Relaxed crystal structures

Cd2TeSe (Pmc21), relaxed in r2SCAN+rVV10:
{"group": "Pmc2_1", "cell": {"a": 4.466, "b": 7.705, "c": 7.301}, "sites": [["Cd", "2a", 0, 0.3467, 0.012], ["Cd", "2b", 0.5, 0.8216, 0.9858], ["Se", "2a", 0, 0.3352, 0.3747], ["Te", "2b", 0.5, 0.8291, 0.3721]]}

Ga2TeSe (R3m), relaxed in r2SCAN+rVV10:
{"group": "R3m", "cell": {"a": 3.922, "c": 24.734}, "sites": [["Ga", "3a", 0, 0, 0], ["Ga", "3a", 0, 0, 0.0982], ["Se", "3a", 0, 0, 0.6226], ["Te", "3a", 0, 0, 0.8181]]}

WTeSe (Cm), relaxed in r2SCAN+rVV10:
{"group": "Cm", "cell": {"a": 13.964, "b": 3.42, "c": 5.891, "beta": 94.65}, "sites": [["W", "2a", 0, 0, 0], ["W", "2a", 0.5004, 0, 0.5006], ["Te", "2a", 0.1352, 0, 0.3593], ["Te", "2a", 0.365, 0, 0.8086], ["Se", "2a", 0.8858, 0, 0.3111], ["Se", "2a", 0.6146, 0, 0.8557]]}

SrTeSe2 (Aea2), relaxed in r2SCAN+rVV10:
{"group": "Aea2", "cell": {"a": 7.271, "b": 8.472, "c": 7.814}, "sites": [["Sr", "4a", 0, 0, 0], ["Te", "4a", 0, 0, 0.5357], ["Se", "8b", 0.16, 0.1841, 0.3261]]}

In2TeSe (Cm), relaxed in r2SCAN+rVV10:
{"group": "Cm", "cell": {"a": 17.547, "b": 4.175, "c": 7.182, "beta": 96.02}, "sites": [["In", "2a", 0.0803, 0, 0.02], ["In", "2a", 0.9211, 0, 0.9883], ["In", "2a", 0.5804, 0, 0.5295], ["In", "2a", 0.4208, 0, 0.4805], ["Te", "2a", 0.1637, 0, 0.3797], ["Te", "2a", 0.3371, 0, 0.7981], ["Se", "2a", 0.8527, 0, 0.3002], ["Se", "2a", 0.6488, 0, 0.877]]}

MoTeSe (Cm), relaxed in r2SCAN+rVV10:
{"group": "Cm", "cell": {"a": 13.881, "b": 3.424, "c": 5.902, "beta": 94.94}, "sites": [["Mo", "2a", 0, 0, 0], ["Mo", "2a", 0.5003, 0, 0.5005], ["Te", "2a", 0.1356, 0, 0.3605], ["Te", "2a", 0.3645, 0, 0.8069], ["Se", "2a", 0.8855, 0, 0.3098], ["Se", "2a", 0.6148, 0, 0.857]]}

Ga2TeSe (Cm), relaxed in r2SCAN+rVV10:
{"group": "Cm", "cell": {"a": 16.712, "b": 3.924, "c": 6.754, "beta": 95.73}, "sites": [["Ga", "2a", 0.0731, 0, 0.014], ["Ga", "2a", 0.9273, 0, 0.9892], ["Ga", "2a", 0.5736, 0, 0.5254], ["Ga", "2a", 0.4275, 0, 0.4786], ["Te", "2a", 0.1535, 0, 0.3734], ["Te", "2a", 0.347, 0, 0.7991], ["Se", "2a", 0.8623, 0, 0.3006], ["Se", "2a", 0.6384, 0, 0.8694]]}

Cd2TeSe (Pna21), relaxed in r2SCAN+rVV10:
{"group": "Pna2_1", "cell": {"a": 7.72, "b": 8.909, "c": 7.3}, "sites": [["Se", "4a", 0.0786, 0.1264, 0], ["Te", "4a", 0.0873, 0.6233, 0.0001], ["Cd", "4a", 0.0719, 0.1157, 0.363], ["Cd", "4a", 0.0956, 0.6345, 0.3862]]}

Cd2TeSe (P-4m2), relaxed in r2SCAN+rVV10:
{"group": "P-4m2", "cell": {"a": 4.48, "c": 18.753}, "sites": [["Se", "1a", 0, 0, 0], ["Se", "2f", 0.5, 0.5, 0.1529], ["Te", "2e", 0, 0, 0.3199], ["Te", "1c", 0.5, 0.5, 0.5], ["Cd", "2g", 0, 0.5, 0.0763], ["Cd", "2g", 0, 0.5, 0.7699], ["Cd", "2g", 0, 0.5, 0.4098]]}
